Relaxed structures: In0.0625Al0.0625Ga0.875Sb/AlSb on GaSb(001)

Each layer is strained to the substrate's lattice, and an alloy is one quasirandom cell.

A superlattice of the two layers (Al26Ga20In2Sb48), relaxed in r2SCAN:
96
Lattice="8.6394 0 0 0 8.6394 0 0 0 37.1587" pbc="T T T"
Ga 0.021 4.339 0.745
Ga 4.298 4.338 0.746
Al 0.022 8.622 0.746
Ga 4.298 8.622 0.748
Sb 6.479 4.406 2.227
Sb 6.473 8.546 2.233
Sb 2.168 0 2.324
Sb 2.16 4.322 2.315
In 6.479 2.158 3.848
Ga 2.166 2.163 3.859
Ga 2.164 6.478 3.858
Ga 6.475 6.474 3.851
Sb 4.321 6.477 5.396
Sb 8.638 6.479 5.391
Sb 0.085 2.159 5.469
Sb 4.238 2.161 5.474
Ga 0.013 4.337 6.955
Ga 4.307 4.336 6.957
Ga 0.014 8.621 6.957
Ga 4.306 8.621 6.959
Sb 6.48 -0.001 8.477
Sb 2.162 4.333 8.493
Sb 6.478 4.321 8.473
Sb 2.159 8.625 8.498
Ga 2.162 2.163 10.014
Ga 6.478 2.163 10.013
Ga 2.162 6.475 10.014
Ga 6.477 6.477 10.012
Sb 0.001 2.167 11.548
Sb 0.013 6.473 11.528
Sb 4.306 6.479 11.535
Sb 4.32 2.16 11.554
Ga 0.016 4.332 13.071
Ga 4.304 4.332 13.073
Al 0.018 8.627 13.077
Ga 4.303 8.627 13.075
Sb 2.17 0.002 14.647
Sb 2.161 4.32 14.636
Sb 6.48 4.399 14.561
Sb 6.472 8.552 14.568
Ga 2.166 2.164 16.181
In 6.478 2.159 16.19
Ga 2.164 6.477 16.176
Ga 6.475 6.473 16.176
Sb 0.001 6.479 17.714
Sb 4.319 6.475 17.721
Sb 0.095 2.16 17.807
Sb 4.229 2.162 17.813
Al 0.018 4.342 19.305
Al 4.302 4.341 19.313
Al 0.018 8.617 19.305
Al 4.301 8.617 19.307
Sb 6.481 4.323 20.841
Sb 6.48 8.637 20.839
Sb 2.158 4.344 20.88
Sb 2.159 8.615 20.879
Al 2.159 2.159 22.402
Al 6.48 2.16 22.394
Al 2.159 6.48 22.445
Al 6.48 6.48 22.402
Sb 4.321 2.16 23.953
Sb 8.637 2.16 23.954
Sb 4.33 6.48 23.97
Sb 8.628 6.48 23.971
Al 4.322 0.004 25.512
Al 8.636 0.004 25.513
Al 4.322 4.317 25.513
Al 8.635 4.317 25.513
Sb 2.159 0.001 27.061
Sb 6.479 0.003 27.065
Sb 2.159 4.32 27.062
Sb 6.479 4.319 27.066
Al 2.159 2.16 28.614
Al 6.479 2.16 28.614
Al 2.159 6.481 28.614
Al 6.479 6.481 28.615
Sb 4.321 2.159 30.162
Sb 8.637 2.16 30.164
Sb 4.32 6.482 30.167
Sb 8.638 6.481 30.168
Al 4.323 0.004 31.717
Al 8.635 0.004 31.718
Al 4.323 4.317 31.712
Al 8.635 4.317 31.717
Sb 2.159 0.012 33.261
Sb 6.479 0.004 33.279
Sb 2.162 4.308 33.256
Sb 6.476 4.318 33.274
Al 2.161 2.164 34.829
Al 6.478 2.164 34.836
Al 2.161 6.477 34.783
Al 6.477 6.477 34.826
Sb 0.024 6.474 36.342
Sb 0.003 2.168 36.384
Sb 4.317 2.16 36.391
Sb 4.295 6.48 36.35
